Relaxed structures: Pnma Ni2Si(001) on Fddd TiGe2(111)

4 cells of Ni2Si(001) on 3 of TiGe2(111), with [1-10] along [01-1]; the film is strained by +0.9% and −0.8% in the plane and +0.1% along its normal. The learned potential PET-MAD placed the film on the substrate, for up to three pairs of terminations. DFT then relaxed up to 6 Å on each side of the interface, with the rest of the substrate held and the rest of the film rigid, and the same atoms of each slab alone.

The interface (36 Ge, 64 Ni, 32 Si and 18 Ti atoms), relaxed in r2SCAN+rVV10:
150
Lattice="-3.7083 4.8769 0 -11.2106 -4.8769 0 0 0 38.4" pbc="T T F"
Ge -9.914 -2.243 6.757
Ge -8.649 2.634 6.757
Ge -3.676 2.634 6.757
Ge -12.187 0.472 7.398
Ge -7.214 0.472 7.398
Ge -2.241 0.472 7.398
Ti -12.339 -2.051 7.822
Ti -7.366 -2.051 7.822
Ti -6.101 2.826 7.822
Ti -14.79 -0.048 8.709
Ti -9.817 -0.048 8.709
Ti -4.844 -0.048 8.709
Ge -9.825 -2.67 9.206
Ge -8.561 2.207 9.206
Ge -3.588 2.207 9.206
Ge -12.342 -0.67 10.01
Ge -7.369 -0.67 10.01
Ge -2.396 -0.67 10.01
Ge -12.318 -3.287 10.36
Ge -11.053 1.59 10.36
Ge -6.08 1.59 10.36
Ge -9.859 -1.315 11.373
Ge -4.886 -1.315 11.373
Ge -3.622 3.562 11.373
Ti -9.869 -3.931 11.656
Ti -8.604 0.946 11.656
Ti -3.632 0.946 11.656
Ti -12.373 -1.97 12.624
Ti -6.142 2.882 12.637
Ti -7.412 -1.996 12.672
Ge -11.138 0.308 13.038
Ge -6.203 0.297 12.996
Ge -1.208 0.327 12.957
Ge -9.942 -2.644 13.907
Ge -3.699 2.22 13.881
Ge -8.7 2.187 13.952
Ge -13.625 -0.374 14.232
Ge -3.748 -0.411 14.195
Ge -8.632 -0.415 14.374
Ge -1.269 1.663 15.302
Ti -5.039 3.88 15.339
Ge -6.11 1.524 15.376
Ge -11.071 1.514 15.469
Ti -6.196 -1.055 15.632
Ti -11.135 -1.023 15.573
Ti -10.125 -3.911 16.418
Ti -3.636 0.894 16.398
Ti -8.629 0.87 16.7
Ge -8.784 -1.723 16.847
Ge -7.441 3.161 16.761
Ge -2.955 3.254 16.81
Ge -1.242 0.238 17.668
Ge -12.136 -0.209 17.859
Ge -5.541 0.009 17.909
Ni -10.072 -0.62 18.537
Ni -7.418 -0.968 18.604
Ni -3.186 -0.393 18.739
Ni -14.269 -0.357 18.869
Si -10.382 1.845 18.913
Si -6.877 2.21 19.038
Si -10.659 -2.766 19.051
Si -3.118 2.191 19.062
Ni -8.558 0.916 19.743
Ni -12.412 1.028 19.794
Ni -1.329 0.996 19.837
Ni -4.972 1.055 19.813
Ni -12.371 -1.477 20.239
Ni -5.093 -1.475 20.176
Ni -5.001 3.421 20.252
Ni -8.84 -1.539 20.448
Si -6.914 -0.304 20.936
Si -10.578 -0.203 20.91
Si -3.187 -0.301 21.016
Si -14.334 -0.347 21.093
Ni -6.878 -2.829 21.293
Ni -6.868 2.03 21.341
Ni -10.643 -2.943 21.372
Ni -3.148 2.04 21.376
Ni -12.443 0.27 22.186
Ni -5.054 0.283 22.186
Ni -1.308 0.315 22.22
Ni -8.752 0.377 22.199
Si -8.745 2.631 22.533
Si -8.756 -2.364 22.6
Si -12.481 -2.273 22.553
Si -5.016 2.572 22.558
Ni -10.591 -1.083 23.2
Ni -6.923 -1.079 23.209
Ni -3.164 -1.088 23.232
Ni -3.149 3.778 23.265
Ni -10.629 -3.527 23.828
Ni -3.163 1.349 23.825
Ni -10.613 1.364 23.809
Ni -6.886 1.359 23.817
Si -12.481 0.133 24.473
Si -8.751 0.133 24.473
Si -5.021 0.133 24.473
Si -1.292 0.133 24.473
Ni -12.494 -2.137 24.857
Ni -8.764 -2.137 24.857
Ni -5.035 -2.137 24.857
Ni -5.013 2.74 24.857
Ni -14.347 -0.458 25.686
Ni -10.617 -0.458 25.686
Ni -6.887 -0.458 25.686
Ni -3.158 -0.458 25.686
Si -10.63 -2.728 26.07
Si -6.901 -2.728 26.07
Si -6.879 2.149 26.07
Si -3.149 2.149 26.07
Ni -12.476 0.93 26.72
Ni -8.747 0.93 26.72
Ni -5.017 0.93 26.72
Ni -1.287 0.93 26.72
Ni -12.487 -1.501 27.273
Ni -8.757 -1.501 27.273
Ni -5.027 -1.501 27.273
Ni -5.006 3.375 27.273
Si -14.348 -0.324 28
Si -10.618 -0.324 28
Si -6.889 -0.324 28
Si -3.159 -0.324 28
Ni -10.627 -2.885 28.334
Ni -6.897 -2.885 28.334
Ni -6.875 1.992 28.334
Ni -3.146 1.992 28.334
Ni -12.484 0.319 29.157
Ni -8.754 0.319 29.157
Ni -5.024 0.319 29.157
Ni -1.295 0.319 29.157
Si -12.491 -2.214 29.497
Si -8.761 -2.214 29.497
Si -8.74 2.663 29.497
Si -5.01 2.663 29.497
Ni -10.626 -1.023 30.368
Ni -6.896 -1.023 30.368
Ni -3.167 -1.023 30.368
Ni -3.145 3.854 30.368
Ni -10.636 -3.498 30.731
Ni -10.615 1.379 30.731
Ni -6.885 1.379 30.731
Ni -3.156 1.379 30.731
Si -12.482 0.19 31.453
Si -8.753 0.19 31.453
Si -5.023 0.19 31.453
Si -1.293 0.19 31.453
Ni -12.496 -2.161 31.664
Ni -8.766 -2.161 31.664
Ni -5.037 -2.161 31.664
Ni -5.015 2.716 31.664

The strained slab of Pnma Ni2Si(001) alone (64 Ni and 32 Si atoms), relaxed in r2SCAN+rVV10:
96
Lattice="-3.7083 4.8769 0 -11.2106 -4.8769 0 0 0 25.92" pbc="T T F"
Ni -14.364 -0.538 6.544
Ni -10.634 -0.538 6.544
Ni -6.905 -0.538 6.544
Ni -3.175 -0.538 6.544
Si -10.649 -2.861 6.77
Si -6.919 -2.861 6.77
Si -6.898 2.016 6.77
Si -3.168 2.016 6.77
Ni -12.495 0.827 7.458
Ni -8.766 0.827 7.458
Ni -5.036 0.827 7.458
Ni -1.306 0.827 7.458
Ni -12.505 -1.649 7.848
Ni -8.776 -1.648 7.848
Ni -5.046 -1.648 7.848
Ni -5.024 3.228 7.848
Si -14.368 -0.393 8.709
Si -10.638 -0.393 8.709
Si -6.909 -0.393 8.709
Si -3.179 -0.393 8.709
Ni -10.648 -2.944 9.072
Ni -6.918 -2.944 9.072
Ni -6.897 1.933 9.072
Ni -3.167 1.933 9.072
Ni -12.503 0.269 9.875
Ni -8.773 0.269 9.875
Ni -5.043 0.269 9.875
Ni -1.314 0.269 9.875
Si -12.512 -2.318 10.241
Si -8.782 -2.318 10.241
Si -8.761 2.559 10.241
Si -5.031 2.559 10.241
Ni -10.645 -1.122 10.921
Ni -6.915 -1.122 10.921
Ni -3.186 -1.122 10.921
Ni -3.164 3.755 10.921
Ni -10.658 -3.555 11.527
Ni -10.636 1.322 11.527
Ni -6.906 1.322 11.527
Ni -3.177 1.322 11.527
Si -12.503 0.104 12.163
Si -8.773 0.104 12.163
Si -5.043 0.104 12.163
Si -1.313 0.104 12.163
Ni -12.516 -2.165 12.547
Ni -8.786 -2.165 12.547
Ni -5.056 -2.166 12.547
Ni -5.035 2.711 12.547
Ni -14.369 -0.486 13.376
Ni -10.639 -0.486 13.376
Ni -6.909 -0.486 13.376
Ni -3.179 -0.486 13.376
Si -10.652 -2.756 13.76
Si -6.922 -2.756 13.76
Si -6.901 2.121 13.76
Si -3.171 2.121 13.76
Ni -12.498 0.902 14.411
Ni -8.769 0.902 14.411
Ni -5.039 0.902 14.411
Ni -1.309 0.902 14.411
Ni -12.508 -1.53 14.964
Ni -8.779 -1.53 14.964
Ni -5.049 -1.53 14.964
Ni -5.028 3.347 14.964
Si -14.37 -0.352 15.691
Si -10.64 -0.352 15.691
Si -6.911 -0.352 15.691
Si -3.181 -0.352 15.691
Ni -10.649 -2.913 16.025
Ni -6.919 -2.913 16.025
Ni -6.897 1.964 16.025
Ni -3.168 1.964 16.025
Ni -12.506 0.291 16.847
Ni -8.776 0.291 16.847
Ni -5.046 0.291 16.847
Ni -1.317 0.291 16.847
Si -12.513 -2.242 17.187
Si -8.783 -2.242 17.187
Si -8.762 2.635 17.187
Si -5.032 2.635 17.187
Ni -10.648 -1.051 18.058
Ni -6.918 -1.051 18.058
Ni -3.188 -1.051 18.058
Ni -3.167 3.826 18.058
Ni -10.658 -3.526 18.421
Ni -10.637 1.351 18.421
Ni -6.907 1.351 18.421
Ni -3.178 1.351 18.421
Si -12.504 0.162 19.144
Si -8.774 0.162 19.144
Si -5.045 0.162 19.144
Si -1.315 0.162 19.144
Ni -12.518 -2.189 19.355
Ni -8.788 -2.189 19.355
Ni -5.059 -2.189 19.355
Ni -5.037 2.688 19.355

The interface (36 Ge, 64 Ni, 32 Si and 18 Ti atoms), relaxed in r2SCAN+rVV10:
150
Lattice="-3.7083 4.8769 0 -11.2106 -4.8769 0 0 0 38.4" pbc="T T F"
Ge -9.914 -2.243 6.68
Ge -8.649 2.634 6.68
Ge -3.676 2.634 6.68
Ge -12.187 0.472 7.321
Ge -7.214 0.472 7.321
Ge -2.241 0.472 7.321
Ti -12.339 -2.051 7.745
Ti -7.366 -2.051 7.745
Ti -6.101 2.826 7.745
Ti -14.79 -0.048 8.632
Ti -9.817 -0.048 8.632
Ti -4.844 -0.048 8.632
Ge -9.825 -2.67 9.129
Ge -8.561 2.207 9.129
Ge -3.588 2.207 9.129
Ge -12.342 -0.67 9.933
Ge -7.369 -0.67 9.933
Ge -2.396 -0.67 9.933
Ge -12.318 -3.287 10.283
Ge -11.053 1.59 10.283
Ge -6.08 1.59 10.283
Ge -9.859 -1.315 11.296
Ge -4.886 -1.315 11.296
Ge -3.622 3.562 11.296
Ti -9.869 -3.931 11.579
Ti -8.604 0.946 11.579
Ti -3.632 0.946 11.579
Ti -7.402 -1.979 12.54
Ti -12.372 -1.983 12.557
Ti -6.133 2.886 12.575
Ge -11.144 0.315 12.879
Ge -6.16 0.31 12.93
Ge -1.212 0.312 12.914
Ge -9.948 -2.639 13.822
Ge -8.66 2.242 13.843
Ge -3.683 2.209 13.845
Ge -8.657 -0.374 14.133
Ge -13.642 -0.375 14.168
Ge -3.659 -0.388 14.225
Ge -7.501 -3.214 15.124
Ge -12.379 -3.308 15.253
Ge -6.139 1.525 15.332
Ti -11.191 -0.965 15.384
Ti -6.188 -1.048 15.52
Ti -4.899 3.808 15.463
Ti -8.695 0.912 16.332
Ti -9.988 -3.932 16.431
Ti -3.682 0.972 16.48
Ge -13.651 -1.613 16.714
Ge -8.852 -1.588 16.739
Ge -7.494 3.194 16.76
Ge -11.113 0.581 17.503
Ge -1.401 -0.067 17.803
Ge -5.806 0.018 17.927
Ni -5.625 2.387 18.33
Ni -9.496 2.254 18.458
Ni -1.86 2.048 18.64
Ni -9.221 -2.869 18.663
Si -11.157 -1.717 19.17
Si -7.582 -1.434 19.199
Si -3.808 -1.609 19.321
Si -3.693 3.176 19.254
Ni -3.877 0.758 19.432
Ni -11.188 -4.192 19.543
Ni -7.483 0.886 19.477
Ni -11.18 0.606 19.723
Ni -5.599 3.952 20.347
Ni -13.053 -1 20.385
Ni -9.368 -0.921 20.423
Ni -5.687 -0.898 20.353
Si -1.896 1.303 20.828
Si -9.328 1.377 20.759
Si -5.628 1.39 20.777
Si -9.374 -3.631 20.853
Ni -7.511 -2.347 21.438
Ni -11.226 -2.354 21.479
Ni -3.756 2.53 21.48
Ni -7.476 2.556 21.491
Ni -11.248 -4.78 22.042
Ni -7.499 0.118 21.997
Ni -3.769 0.115 21.994
Ni -11.223 0.082 22.105
Si -13.094 -1.13 22.691
Si -9.345 -1.115 22.703
Si -5.64 -1.094 22.678
Si -5.62 3.768 22.684
Ni -9.375 -3.372 23.094
Ni -9.349 1.503 23.063
Ni -5.625 1.485 23.08
Ni -1.899 1.488 23.093
Ni -11.226 -1.708 23.924
Ni -7.489 -1.697 23.908
Ni -7.484 3.182 23.909
Ni -3.753 3.178 23.914
Si -11.241 -3.973 24.289
Si -11.219 0.904 24.289
Si -7.49 0.904 24.289
Si -3.76 0.904 24.289
Ni -13.087 -0.315 24.939
Ni -9.357 -0.315 24.939
Ni -5.628 -0.315 24.939
Ni -1.898 -0.315 24.939
Ni -9.368 -2.753 25.541
Ni -9.347 2.124 25.541
Ni -5.617 2.124 25.541
Ni -1.887 2.124 25.541
Si -11.23 -1.535 26.192
Si -7.5 -1.535 26.192
Si -3.771 -1.535 26.192
Si -3.749 3.342 26.192
Ni -11.238 -4.142 26.576
Ni -11.217 0.735 26.576
Ni -7.487 0.735 26.576
Ni -3.757 0.735 26.576
Ni -13.095 -0.914 27.399
Ni -9.365 -0.914 27.399
Ni -5.636 -0.914 27.399
Ni -5.614 3.963 27.399
Si -9.373 -3.508 27.796
Si -9.352 1.369 27.796
Si -5.622 1.369 27.796
Si -1.892 1.369 27.796
Ni -11.236 -2.296 28.437
Ni -7.506 -2.296 28.437
Ni -7.484 2.581 28.437
Ni -3.755 2.581 28.437
Ni -11.249 -4.728 28.985
Ni -11.227 0.149 28.985
Ni -7.498 0.149 28.985
Ni -3.768 0.149 28.985
Si -13.093 -1.085 29.674
Si -9.364 -1.085 29.674
Si -5.634 -1.085 29.674
Si -5.612 3.792 29.674
Ni -9.376 -3.312 30.106
Ni -9.354 1.565 30.106
Ni -5.625 1.565 30.106
Ni -1.895 1.565 30.106
Ni -11.231 -1.727 30.889
Ni -7.502 -1.727 30.889
Ni -7.48 3.15 30.889
Ni -3.751 3.15 30.889
Si -11.243 -4.042 31.27
Si -11.222 0.835 31.27
Si -7.492 0.835 31.27
Si -3.762 0.835 31.27
Ni -13.089 -0.319 31.762
Ni -9.359 -0.319 31.762
Ni -5.63 -0.319 31.762
Ni -1.9 -0.319 31.762

The strained slab of Pnma Ni2Si(001) alone (64 Ni and 32 Si atoms), relaxed in r2SCAN+rVV10:
96
Lattice="-3.7083 4.8769 0 -11.2106 -4.8769 0 0 0 26.88" pbc="T T F"
Ni -9.376 -2.867 6.917
Ni -9.356 2.011 6.917
Ni -5.625 2.011 6.917
Ni -1.897 2.01 6.916
Si -11.239 -1.69 7.374
Si -7.509 -1.688 7.374
Si -7.488 3.188 7.374
Si -3.758 3.188 7.374
Ni -11.248 -4.274 7.796
Ni -11.226 0.601 7.796
Ni -7.497 0.603 7.796
Ni -3.767 0.602 7.796
Ni -13.101 -0.974 8.566
Ni -9.371 -0.973 8.566
Ni -5.641 -0.973 8.566
Ni -5.62 3.904 8.566
Si -9.38 -3.626 9
Si -9.359 1.252 9
Si -5.63 1.252 9
Si -1.9 1.252 8.999
Ni -11.242 -2.376 9.676
Ni -7.512 -2.376 9.675
Ni -7.491 2.501 9.675
Ni -3.761 2.501 9.675
Ni -11.231 0.055 10.254
Ni -7.501 0.055 10.254
Ni -3.771 0.055 10.254
Ni -0.042 0.055 10.254
Si -13.098 -1.181 10.871
Si -9.368 -1.181 10.872
Si -5.639 -1.181 10.871
Si -5.617 3.696 10.871
Ni -9.381 -3.44 11.273
Ni -9.36 1.437 11.272
Ni -5.63 1.437 11.273
Ni -1.9 1.437 11.272
Ni -11.234 -1.764 12.114
Ni -7.504 -1.764 12.114
Ni -7.483 3.113 12.114
Ni -3.753 3.113 12.114
Si -11.246 -4.031 12.487
Si -11.225 0.846 12.487
Si -7.495 0.846 12.487
Si -3.765 0.846 12.487
Ni -13.093 -0.373 13.137
Ni -9.363 -0.373 13.137
Ni -5.633 -0.373 13.137
Ni -1.904 -0.373 13.137
Ni -9.374 -2.811 13.739
Ni -9.352 2.066 13.739
Ni -5.622 2.066 13.739
Ni -1.893 2.066 13.739
Si -11.236 -1.593 14.39
Si -7.506 -1.593 14.39
Si -3.776 -1.593 14.39
Si -3.755 3.284 14.39
Ni -11.244 -4.2 14.774
Ni -11.222 0.677 14.774
Ni -7.492 0.677 14.774
Ni -3.763 0.677 14.774
Ni -13.1 -0.972 15.598
Ni -9.371 -0.972 15.598
Ni -5.641 -0.972 15.598
Ni -5.62 3.905 15.598
Si -9.379 -3.566 15.994
Si -9.357 1.311 15.994
Si -5.627 1.311 15.994
Si -1.898 1.311 15.994
Ni -11.241 -2.354 16.635
Ni -7.511 -2.354 16.635
Ni -7.49 2.523 16.635
Ni -3.76 2.523 16.635
Ni -11.254 -4.786 17.183
Ni -11.233 0.091 17.183
Ni -7.503 0.091 17.183
Ni -3.773 0.091 17.183
Si -13.099 -1.143 17.872
Si -9.369 -1.143 17.872
Si -5.639 -1.143 17.872
Si -5.618 3.734 17.872
Ni -9.381 -3.37 18.304
Ni -9.36 1.507 18.304
Ni -5.63 1.507 18.304
Ni -1.901 1.507 18.304
Ni -11.237 -1.785 19.087
Ni -7.507 -1.785 19.087
Ni -7.486 3.092 19.087
Ni -3.756 3.092 19.087
Si -11.249 -4.1 19.468
Si -11.227 0.777 19.468
Si -7.498 0.777 19.468
Si -3.768 0.777 19.468
Ni -13.094 -0.377 19.961
Ni -9.365 -0.377 19.961
Ni -5.635 -0.377 19.961
Ni -1.905 -0.377 19.961

The interface (36 Ge, 64 Ni, 32 Si and 18 Ti atoms), relaxed in r2SCAN+rVV10:
150
Lattice="-3.7083 4.8769 0 -11.2106 -4.8769 0 0 0 38.4" pbc="T T F"
Ge -9.914 -2.243 6.759
Ge -8.649 2.634 6.759
Ge -3.676 2.634 6.759
Ge -12.187 0.472 7.4
Ge -7.214 0.472 7.4
Ge -2.241 0.472 7.4
Ti -12.339 -2.051 7.823
Ti -7.366 -2.051 7.823
Ti -6.101 2.826 7.823
Ti -14.79 -0.048 8.711
Ti -9.817 -0.048 8.711
Ti -4.844 -0.048 8.711
Ge -9.825 -2.67 9.207
Ge -8.561 2.207 9.207
Ge -3.588 2.207 9.207
Ge -12.342 -0.67 10.012
Ge -7.369 -0.67 10.012
Ge -2.396 -0.67 10.012
Ge -12.318 -3.287 10.361
Ge -11.053 1.59 10.361
Ge -6.08 1.59 10.361
Ge -9.859 -1.315 11.375
Ge -4.886 -1.315 11.375
Ge -3.622 3.562 11.375
Ti -9.869 -3.931 11.658
Ti -8.604 0.946 11.658
Ti -3.632 0.946 11.658
Ti -7.4 -1.995 12.641
Ti -6.133 2.91 12.611
Ti -12.378 -1.99 12.672
Ge -6.18 0.326 12.937
Ge -11.168 0.302 13
Ge -1.18 0.312 13.011
Ge -8.653 2.241 13.879
Ge -3.684 2.278 13.904
Ge -9.946 -2.661 13.971
Ge -8.692 -0.377 14.193
Ge -3.673 -0.335 14.182
Ge -13.581 -0.372 14.357
Ge -6.212 1.657 15.2
Ti -6.247 -0.97 15.362
Ge -11.066 1.542 15.355
Ge -1.177 1.549 15.376
Ti -4.932 3.843 15.642
Ti -11.133 -1.064 15.712
Ti -8.531 0.908 16.402
Ti -3.858 1.003 16.384
Ti -9.937 -3.919 16.661
Ge -4.033 -1.562 16.744
Ge -8.636 -1.651 16.783
Ge -2.551 3.234 16.865
Ge -6.183 0.132 17.689
Ge -2.08 0.075 17.843
Ge -10.42 0.202 17.913
Si -11.525 -2.805 18.455
Si -4.794 2.219 18.459
Ni -12.417 -0.692 18.584
Ni -3.829 4.296 18.675
Si -8.189 -2.91 18.819
Si -7.936 2.06 18.794
Ni -8.176 -0.382 18.98
Ni -4.202 -0.291 18.991
Ni -2.613 1.942 19.163
Ni -9.976 -3.598 19.85
Ni -9.847 1.455 19.837
Ni -6.219 1.159 19.87
Si -6.156 -1.052 20.252
Si -10.006 -0.967 20.273
Si -2.405 -0.46 20.347
Si -13.711 -0.919 20.443
Ni -11.863 -2.189 20.73
Ni -4.502 2.796 20.742
Ni -8.082 -2.094 20.906
Ni -7.892 2.842 20.884
Ni -11.768 0.286 21.385
Ni -0.556 0.31 21.509
Ni -8.055 0.355 21.494
Ni -4.345 0.369 21.504
Si -2.461 1.617 21.948
Si -9.932 -3.288 22.119
Si -9.927 1.552 22.146
Si -6.185 1.604 22.154
Ni -9.92 -1.003 22.542
Ni -6.2 -1.038 22.54
Ni -2.458 -0.999 22.541
Ni -13.627 -1.035 22.618
Ni -11.811 -2.698 23.311
Ni -8.08 -2.7 23.346
Ni -8.057 2.195 23.344
Ni -4.281 2.185 23.311
Si -11.765 -0.404 23.742
Si -8.049 -0.415 23.74
Si -4.326 -0.411 23.739
Si -4.31 4.454 23.764
Ni -9.935 -4.064 24.387
Ni -9.914 0.813 24.387
Ni -6.184 0.813 24.387
Ni -2.454 0.813 24.387
Ni -13.654 -1.626 24.989
Ni -9.924 -1.626 24.989
Ni -6.195 -1.626 24.989
Ni -6.173 3.251 24.989
Si -11.792 -2.844 25.64
Si -8.062 -2.844 25.64
Si -8.041 2.033 25.64
Si -4.311 2.033 25.64
Ni -11.784 -0.237 26.023
Ni -8.054 -0.237 26.023
Ni -4.324 -0.237 26.023
Ni -0.595 -0.237 26.023
Ni -9.929 -3.471 26.845
Ni -9.907 1.406 26.845
Ni -6.178 1.406 26.845
Ni -2.448 1.406 26.845
Si -13.649 -0.883 27.206
Si -9.92 -0.883 27.206
Si -6.19 -0.883 27.206
Si -2.46 -0.883 27.206
Ni -11.789 -2.108 27.894
Ni -8.059 -2.108 27.894
Ni -8.038 2.769 27.894
Ni -4.308 2.769 27.894
Ni -11.777 0.335 28.475
Ni -8.048 0.335 28.475
Ni -4.318 0.335 28.475
Ni -0.588 0.335 28.475
Si -9.93 -3.322 29.129
Si -9.909 1.555 29.129
Si -6.179 1.555 29.129
Si -2.449 1.555 29.129
Ni -13.648 -1.058 29.436
Ni -9.918 -1.058 29.436
Ni -6.188 -1.058 29.436
Ni -2.459 -1.058 29.436
Ni -11.795 -2.741 30.374
Ni -8.065 -2.741 30.374
Ni -8.044 2.136 30.374
Ni -4.314 2.136 30.374
Si -11.783 -0.493 30.91
Si -8.053 -0.493 30.91
Si -4.324 -0.493 30.91
Si -4.302 4.384 30.91
Ni -9.937 -4.12 31.239
Ni -9.915 0.757 31.239
Ni -6.186 0.757 31.239
Ni -2.456 0.757 31.239
Ni -9.924 -1.717 31.682
Ni -6.195 -1.717 31.682
Ni -6.173 3.16 31.682
Ni -2.444 3.16 31.682

The strained slab of Pnma Ni2Si(001) alone (64 Ni and 32 Si atoms), relaxed in r2SCAN+rVV10:
96
Lattice="-3.7083 4.8769 0 -11.2106 -4.8769 0 0 0 25.92" pbc="T T F"
Si -11.818 -2.692 6.477
Si -8.088 -2.692 6.477
Si -8.066 2.185 6.477
Si -4.337 2.185 6.477
Ni -11.802 -0.225 6.803
Ni -8.072 -0.225 6.803
Ni -4.343 -0.225 6.803
Ni -0.613 -0.225 6.803
Ni -9.952 -3.483 7.554
Ni -9.931 1.394 7.554
Ni -6.201 1.394 7.554
Ni -2.471 1.394 7.554
Si -13.668 -0.901 7.876
Si -9.939 -0.9 7.876
Si -6.209 -0.9 7.876
Si -2.479 -0.9 7.876
Ni -11.806 -2.028 8.656
Ni -8.077 -2.028 8.656
Ni -8.055 2.849 8.656
Ni -4.326 2.849 8.656
Ni -11.795 0.422 9.221
Ni -8.066 0.422 9.221
Ni -4.336 0.422 9.221
Ni -0.606 0.422 9.221
Si -9.949 -3.232 9.852
Si -9.928 1.645 9.852
Si -6.198 1.645 9.852
Si -2.468 1.645 9.852
Ni -13.665 -0.953 10.209
Ni -9.936 -0.953 10.21
Ni -6.206 -0.953 10.21
Ni -2.476 -0.953 10.21
Ni -11.813 -2.643 11.086
Ni -8.083 -2.643 11.085
Ni -8.062 2.234 11.085
Ni -4.332 2.234 11.085
Si -11.8 -0.381 11.446
Si -8.07 -0.381 11.446
Si -4.341 -0.381 11.446
Si -4.319 4.496 11.446
Ni -9.954 -4.032 12.1
Ni -9.933 0.845 12.1
Ni -6.203 0.845 12.1
Ni -2.473 0.845 12.1
Ni -13.673 -1.593 12.702
Ni -9.944 -1.593 12.702
Ni -6.214 -1.593 12.702
Ni -6.192 3.284 12.702
Si -11.811 -2.812 13.352
Si -8.082 -2.812 13.352
Si -8.06 2.065 13.352
Si -4.33 2.065 13.352
Ni -11.803 -0.205 13.736
Ni -8.073 -0.205 13.736
Ni -4.344 -0.205 13.736
Ni -0.614 -0.205 13.736
Ni -9.948 -3.438 14.558
Ni -9.926 1.439 14.558
Ni -6.197 1.439 14.558
Ni -2.467 1.439 14.558
Si -13.669 -0.851 14.92
Si -9.939 -0.851 14.92
Si -6.209 -0.851 14.92
Si -2.479 -0.851 14.92
Ni -11.808 -2.075 15.607
Ni -8.079 -2.075 15.607
Ni -8.057 2.802 15.607
Ni -4.327 2.802 15.607
Ni -11.796 0.367 16.188
Ni -8.067 0.367 16.188
Ni -4.337 0.367 16.188
Ni -0.607 0.367 16.188
Si -9.949 -3.289 16.842
Si -9.928 1.588 16.842
Si -6.198 1.588 16.842
Si -2.468 1.588 16.842
Ni -13.667 -1.026 17.149
Ni -9.937 -1.026 17.149
Ni -6.208 -1.026 17.149
Ni -2.478 -1.026 17.149
Ni -11.814 -2.708 18.087
Ni -8.084 -2.708 18.087
Ni -8.063 2.169 18.087
Ni -4.333 2.169 18.087
Si -11.802 -0.46 18.623
Si -8.072 -0.46 18.623
Si -4.343 -0.46 18.623
Si -4.321 4.417 18.623
Ni -9.956 -4.088 18.952
Ni -9.935 0.789 18.952
Ni -6.205 0.789 18.952
Ni -2.475 0.789 18.952
Ni -9.944 -1.685 19.396
Ni -6.214 -1.685 19.396
Ni -6.193 3.192 19.396
Ni -2.463 3.192 19.396
